Relaxed structures: P63/mmc Ti2AlN(0001) on P6222 CrSi2(10-10)

11 cells of Ti2AlN(0001) on 3 of CrSi2(10-10), with [5-4-10] along [1-21-3]; the film is strained by +1.1% and −3.1% in the plane and +0.7% along its normal. The learned potential PET-MAD placed the film on the substrate, for up to three pairs of terminations. DFT then relaxed up to 6 Å on each side of the interface, with the rest of the substrate held and the rest of the film rigid, and the same atoms of each slab alone.

The interface (22 Al, 54 Cr, 22 N, 108 Si and 44 Ti atoms), relaxed in r2SCAN+rVV10:
250
Lattice="4.3608 6.3101 0 -8.7215 6.3101 0 0 0 50.4" pbc="T T F"
Cr -7.612 6.338 7.428
Cr -3.251 6.338 7.428
Cr 1.11 6.338 7.428
Si -2.215 2.088 7.835
Si -6.576 8.398 7.835
Si -2.215 8.398 7.835
Si -3.469 4.188 8.334
Si 0.892 4.188 8.334
Si -3.469 10.498 8.334
Si -5.408 6.318 8.374
Si -1.047 6.318 8.374
Si 3.314 6.318 8.374
Cr -0.023 2.137 9.19
Cr -4.383 8.447 9.19
Cr -0.023 8.447 9.19
Si -7.596 6.266 9.732
Si -3.236 6.266 9.732
Si 1.125 6.266 9.732
Si -5.481 4.228 9.808
Si -1.12 4.228 9.808
Si -5.481 10.538 9.808
Si -2.189 2.101 10.348
Si -6.55 8.411 10.348
Si -2.189 8.411 10.348
Cr -3.273 4.21 11.081
Cr 1.088 4.21 11.081
Cr -5.445 6.309 11.063
Cr -1.084 6.309 11.063
Cr 3.277 6.309 11.063
Cr -3.273 10.52 11.081
Si -0.005 2.105 11.658
Si -4.366 8.415 11.658
Si -0.005 8.415 11.658
Si -5.443 4.206 12.304
Si -1.082 4.206 12.304
Si -7.638 6.316 12.281
Si -3.277 6.316 12.281
Si 1.084 6.316 12.281
Si -5.443 10.516 12.304
Cr -2.18 2.103 12.932
Cr -6.541 8.414 12.932
Cr -2.18 8.414 12.932
Si -3.274 4.207 13.559
Si 1.087 4.207 13.559
Si -5.448 6.31 13.559
Si -1.087 6.31 13.559
Si 3.274 6.31 13.559
Si -3.274 10.517 13.559
Si 0 2.103 14.187
Si -4.361 8.414 14.187
Si 0 8.414 14.187
Cr -5.451 4.207 14.82
Cr -1.09 4.207 14.82
Cr -7.631 6.31 14.82
Cr -3.271 6.31 14.82
Cr 1.09 6.31 14.82
Cr -5.451 10.517 14.82
Si -2.18 2.103 15.453
Si -6.541 8.414 15.453
Si -2.18 8.414 15.453
Si -3.267 4.207 16.081
Si 1.093 4.207 16.081
Si -5.454 6.31 16.081
Si -1.093 6.31 16.081
Si 3.267 6.31 16.081
Si -3.267 10.517 16.081
Cr 0 2.103 16.708
Cr -4.361 8.414 16.708
Cr 0 8.414 16.708
Si -5.454 4.207 17.336
Si -1.093 4.207 17.336
Si -7.628 6.31 17.336
Si -3.267 6.31 17.336
Si 1.093 6.31 17.336
Si -5.454 10.517 17.336
Si -2.18 2.103 17.963
Si -6.541 8.414 17.963
Si -2.18 8.414 17.963
Cr -3.271 4.207 18.597
Cr 1.09 4.207 18.597
Cr -5.451 6.31 18.597
Cr -1.09 6.31 18.597
Cr 3.271 6.31 18.597
Cr -3.271 10.517 18.597
Si 0 2.103 19.23
Si -4.361 8.414 19.23
Si 0 8.414 19.23
Si -5.448 4.207 19.857
Si -1.087 4.207 19.857
Si -7.635 6.31 19.857
Si -3.274 6.31 19.857
Si 1.087 6.31 19.857
Si -5.448 10.517 19.857
Cr -2.18 2.103 20.485
Cr -6.541 8.414 20.485
Cr -2.18 8.414 20.485
Si -3.274 4.207 21.112
Si 1.087 4.207 21.112
Si -5.448 6.31 21.112
Si -1.087 6.31 21.112
Si 3.274 6.31 21.112
Si -3.274 10.517 21.112
Si 0 2.103 21.74
Si -4.361 8.414 21.74
Si 0 8.414 21.74
Cr -5.451 4.207 22.373
Cr -1.09 4.207 22.373
Cr -7.631 6.31 22.373
Cr -3.271 6.31 22.373
Cr 1.09 6.31 22.373
Cr -5.451 10.517 22.373
Si -2.18 2.103 23.006
Si -6.541 8.414 23.006
Si -2.18 8.414 23.006
Si -3.267 4.207 23.634
Si 1.093 4.207 23.634
Si -5.454 6.31 23.634
Si -1.093 6.31 23.634
Si 3.267 6.31 23.634
Si -3.267 10.517 23.634
Cr -0.005 2.115 24.243
Cr -4.361 8.431 24.244
Cr 0 8.434 24.247
Si -5.452 4.189 24.918
Si -1.09 4.186 24.917
Si -7.623 6.326 24.872
Si -3.259 6.333 24.874
Si 1.1 6.327 24.859
Si -5.455 10.493 24.922
Si -2.197 2.109 25.55
Si -6.559 8.41 25.552
Si -2.193 8.423 25.563
Cr 1.084 4.174 26.149
Cr -5.44 6.329 26.051
Cr -1.074 6.33 26.066
Cr 3.265 6.322 26.064
Cr -3.262 4.204 26.159
Cr -3.266 10.511 26.15
Si -0.051 2.078 26.964
Si -4.404 8.419 26.958
Si -0.038 8.437 26.954
Si 1.142 6.291 27.312
Si -7.571 6.268 27.362
Si -3.203 6.308 27.369
Si -5.465 4.448 27.49
Si -1.082 4.426 27.478
Si -5.387 10.743 27.513
Cr -6.584 8.332 28.127
Cr -2.207 8.376 28.133
Cr -2.217 2.072 28.173
Si 1.007 4.071 28.768
Si -3.311 4.219 28.891
Si -3.346 10.383 29.065
Si -0.147 1.892 29.498
Si 2.194 6.293 29.502
Si -6.086 6.418 29.53
Si -1.698 6.486 29.501
Si -4.474 8.253 29.513
Si -0.131 8.408 29.463
Cr -5.519 4.196 29.767
Cr -1.147 4.168 29.783
Cr -5.606 10.405 29.808
Ti 1.068 4.353 31.52
Ti -2.076 8.338 31.462
Ti -4.033 3.754 31.619
Ti 3.444 6.032 31.646
Ti -4.476 6.591 31.638
Ti 0.683 7.186 31.633
Ti -7.23 7.809 31.571
Ti -2.506 11.222 31.629
Ti -1.295 2.639 31.686
Ti -1.678 5.458 31.782
Ti -4.846 9.492 31.793
N 0.424 2.814 32.804
N 0.032 5.672 32.841
N -7.905 6.279 32.798
N -2.764 6.851 32.841
N 2.397 7.382 32.833
N -5.532 7.928 32.841
N -0.386 8.536 32.804
N -3.11 9.676 32.824
N -2.342 3.94 32.931
N 2.793 4.524 32.91
N -5.128 5.073 32.861
Ti -0.241 1.267 33.991
Ti -3.026 2.393 34.014
Ti -0.604 4.134 34.036
Ti -3.42 5.291 34.02
Ti 1.735 5.851 34.001
Ti -6.195 6.428 33.994
Ti -1.043 7.02 34.003
Ti -3.798 8.143 34.008
Ti -6.598 9.287 34.006
Ti -1.424 9.852 33.973
Ti -4.185 11.047 34.009
Al -1.321 2.577 36.254
Al -4.096 3.725 36.254
Al 1.057 4.298 36.254
Al -1.718 5.446 36.254
Al 3.436 6.019 36.254
Al -4.493 6.593 36.254
Al 0.661 7.167 36.254
Al -7.268 7.74 36.254
Al -2.114 8.314 36.254
Al -4.889 9.461 36.254
Al -2.511 11.182 36.254
Ti -0.253 1.247 38.468
Ti -3.028 2.395 38.468
Ti -0.65 4.116 38.468
Ti -3.425 5.263 38.468
Ti 1.729 5.837 38.468
Ti -6.2 6.41 38.468
Ti -1.046 6.984 38.468
Ti -3.821 8.131 38.468
Ti -6.596 9.278 38.468
Ti -1.443 9.852 38.468
Ti -4.218 10.999 38.468
N 0.411 2.782 39.644
N -2.364 3.929 39.644
N 2.789 4.503 39.644
N -5.139 5.077 39.644
N 0.014 5.65 39.644
N -7.914 6.224 39.644
N -2.761 6.797 39.644
N 2.393 7.371 39.644
N -5.536 7.945 39.644
N -0.382 8.518 39.644
N -3.157 9.666 39.644
Ti -1.303 2.597 40.822
Ti -4.078 3.744 40.822
Ti 1.076 4.318 40.822
Ti -1.699 5.465 40.822
Ti 3.454 6.039 40.822
Ti -4.474 6.612 40.822
Ti 0.679 7.186 40.822
Ti -7.249 7.76 40.822
Ti -2.096 8.333 40.822
Ti -4.871 9.48 40.822
Ti -2.492 11.201 40.822
Al -0.23 1.269 43.06
Al -3.005 2.416 43.06
Al -0.627 4.137 43.06
Al -3.402 5.284 43.06
Al 1.752 5.858 43.06
Al -6.177 6.432 43.06
Al -1.023 7.005 43.06
Al -3.798 8.153 43.06
Al -6.573 9.3 43.06
Al -1.419 9.873 43.06
Al -4.195 11.021 43.06

The strained slab of P63/mmc Ti2AlN(0001) alone (22 Al, 22 N and 44 Ti atoms), relaxed in r2SCAN+rVV10:
88
Lattice="4.3608 6.3101 0 -8.7215 6.3101 0 0 0 25.6" pbc="T T F"
Ti -1.321 2.577 7.109
Ti -4.096 3.724 7.109
Ti 1.058 4.298 7.109
Ti -1.717 5.446 7.109
Ti 3.436 6.019 7.109
Ti -4.492 6.593 7.109
Ti 0.661 7.166 7.109
Ti -7.267 7.74 7.109
Ti -2.114 8.314 7.109
Ti -4.889 9.461 7.109
Ti -2.51 11.182 7.109
N 0.397 2.76 8.255
N -2.378 3.908 8.255
N 2.775 4.481 8.255
N -5.153 5.055 8.255
N 0 5.629 8.255
N -7.928 6.202 8.255
N -2.775 6.776 8.255
N 2.379 7.35 8.255
N -5.55 7.923 8.255
N -0.396 8.497 8.255
N -3.171 9.644 8.255
Ti -0.264 1.225 9.431
Ti -3.039 2.373 9.431
Ti -0.661 4.093 9.431
Ti -3.436 5.241 9.431
Ti 1.718 5.814 9.431
Ti -6.211 6.388 9.431
Ti -1.057 6.962 9.431
Ti -3.832 8.109 9.431
Ti -6.607 9.256 9.431
Ti -1.453 9.83 9.431
Ti -4.228 10.977 9.431
Al -1.341 2.549 11.68
Al -4.116 3.696 11.68
Al 1.037 4.27 11.68
Al -1.738 5.417 11.68
Al 3.416 5.991 11.68
Al -4.513 6.564 11.68
Al 0.641 7.138 11.68
Al -7.288 7.711 11.68
Al -2.134 8.285 11.68
Al -4.909 9.432 11.68
Al -2.531 11.153 11.68
Ti -0.273 1.219 13.894
Ti -3.048 2.366 13.894
Ti -0.67 4.087 13.894
Ti -3.445 5.234 13.894
Ti 1.709 5.808 13.894
Ti -6.22 6.381 13.894
Ti -1.066 6.955 13.894
Ti -3.841 8.102 13.894
Ti -6.616 9.25 13.894
Ti -1.463 9.823 13.894
Ti -4.238 10.971 13.894
N 0.391 2.753 15.07
N -2.384 3.901 15.07
N 2.769 4.474 15.07
N -5.159 5.048 15.07
N -0.006 5.621 15.07
N -7.934 6.195 15.07
N -2.781 6.769 15.07
N 2.373 7.342 15.07
N -5.556 7.916 15.07
N -0.402 8.49 15.07
N -3.177 9.637 15.07
Ti -1.323 2.568 16.248
Ti -4.098 3.715 16.248
Ti 1.056 4.289 16.248
Ti -1.719 5.436 16.248
Ti 3.434 6.01 16.248
Ti -4.494 6.584 16.248
Ti 0.659 7.157 16.248
Ti -7.269 7.731 16.248
Ti -2.116 8.305 16.248
Ti -4.891 9.452 16.248
Ti -2.512 11.173 16.248
Al -0.25 1.24 18.487
Al -3.025 2.387 18.487
Al -0.647 4.108 18.487
Al -3.422 5.256 18.487
Al 1.732 5.829 18.487
Al -6.197 6.403 18.487
Al -1.043 6.977 18.487
Al -3.818 8.124 18.487
Al -6.593 9.271 18.487
Al -1.44 9.845 18.487
Al -4.215 10.992 18.487
